Relaxed surfaces of Sb2Be (C2/c)

Miller indices refer to the conventional cell with roughly a = 11.5 Å, b = 11.5 Å, c = 9.7 Å, beta = 107.2°. A slab's termination, or an adsorbate's site, needn't be the most stable one. Unless it was free, the lattice is the bulk crystal's, which may come from another functional.

A (11-2) slab (24 Be and 48 Sb atoms), relaxed in r2SCAN+rVV10:
72
Lattice="8.3946 0 0 -2.0898 17.1279 0 0 0 26.8505" pbc="T T F"
Sb 5.709 13.222 7.127
Sb 2.774 13.221 7.168
Sb 2.22 0.445 7.639
Be 2.172 11.007 7.951
Be 6.212 11.021 7.986
Sb 5.445 2.888 8.27
Be 6.383 0.725 8.492
Be 3.001 2.579 8.462
Sb 4.193 9.851 8.54
Sb -0.001 10.06 8.477
Sb 4.065 7.056 8.629
Sb 0.093 7.203 8.556
Sb -2.047 17.051 9.382
Sb 2.223 17.083 9.487
Sb 2.215 14.131 9.744
Sb 6.269 14.219 9.696
Be 2.045 6.663 10.013
Sb 2.115 4.192 10.053
Be 6.235 4.105 10.238
Sb 6.311 6.547 10.273
Be 0 13.629 10.716
Be 4.274 13.614 10.902
Sb 0.181 11.203 11.073
Sb 4.05 11.161 11.084
Sb -0.176 3.191 11.384
Sb 4.326 3.253 11.579
Be 0.078 0.775 11.692
Be 4.174 0.804 11.777
Sb 2.054 7.814 12.151
Be 2.099 10.246 12.26
Be 6.321 7.71 12.387
Sb 6.319 10.168 12.45
Sb 6.339 0.106 12.69
Sb 2.112 0.182 12.867
Sb 0.16 14.488 13.047
Sb 4.076 14.451 13.154
Sb 4.328 7.154 13.696
Sb -0.15 7.117 13.804
Sb -0.013 4.295 13.983
Sb 4.154 4.371 14.16
Sb 2.084 11.437 14.4
Be 2.083 13.895 14.464
Be 6.305 11.359 14.59
Sb 6.35 13.791 14.7
Be 6.319 3.673 15.073
Be 2.021 3.702 15.159
Sb 6.168 1.224 15.271
Sb 2.275 1.286 15.467
Sb -0.172 10.402 15.778
Sb 4.354 10.444 15.766
Be 4.13 7.991 15.948
Be 0.01 7.976 16.135
Be 4.258 0.372 16.612
Sb 2.093 15.058 16.578
Sb -0.016 0.285 16.798
Be 6.359 14.942 16.838
Sb 6.189 7.474 17.106
Sb 2.135 7.386 17.154
Sb 6.181 4.522 17.364
Sb 2.056 4.554 17.468
Sb 4.339 14.549 18.222
Sb 4.211 11.754 18.31
Sb -0.084 14.402 18.294
Be 7.492 1.898 18.388
Be 4.111 3.752 18.359
Sb 0.01 11.545 18.373
Sb 5.048 1.589 18.58
Be 2.192 10.584 18.865
Be 6.231 10.598 18.899
Sb -0.121 4.032 19.211
Sb 2.694 8.383 19.723
Sb 5.63 8.384 19.682

A (111) slab (16 Be and 32 Sb atoms), relaxed in r2SCAN+rVV10 with the first 18 atoms held:
48
Lattice="8.3946 0 0 -2.099 13.6925 0 0 0 24.5542" pbc="T T F"
Be 6.3 8.372 10.255
Sb 2.084 8.506 10.388
Sb 2.097 0.874 11.077
Sb 6.286 0.859 11.06
Sb 4.028 11.737 11.242
Sb 0.16 11.758 11.26
Sb -0.164 4.09 11.914
Sb 4.355 4.105 11.937
Be 0.003 1.644 11.998
Be 4.183 1.661 12.019
Sb 6.303 7.563 12.535
Be 2.086 7.675 12.682
Be 6.302 5.187 12.962
Sb 2.085 5.299 13.109
Be -0.009 11.218 13.646
Be 4.206 11.201 13.626
Sb 0.158 8.772 13.73
Sb 4.034 8.756 13.707
Sb 0.129 0.376 6.925
Sb 1.254 11.691 7.84
Be 4.145 0.22 7.866
Be -1.153 12.102 8.056
Sb 6.232 1.386 8.269
Sb 2.228 1.617 8.344
Be 6.295 3.776 8.675
Be 2.083 3.968 8.776
Sb -0.156 7.724 8.826
Sb 4.351 7.715 8.86
Sb -0.052 4.927 9.176
Sb 4.232 4.917 9.201
Sb 6.305 10.789 9.848
Be 2.108 10.899 9.953
Sb -0.045 1.092 14.382
Sb 4.243 1.138 14.416
Sb 2.142 11.986 14.613
Sb 6.257 11.955 14.589
Be 6.319 2.061 15.162
Sb 6.334 4.446 15.283
Be 2.061 4.426 15.375
Sb 2.07 2.015 16.003
Sb 4.173 7.892 16.437
Sb 0.015 8.14 16.488
Sb 4.015 5.114 16.757
Sb 0.187 5.302 16.787
Be 6.205 9.115 16.811
Be 2.19 9.169 16.871
Sb 5.701 11.431 17.297
Sb 2.761 11.478 17.313
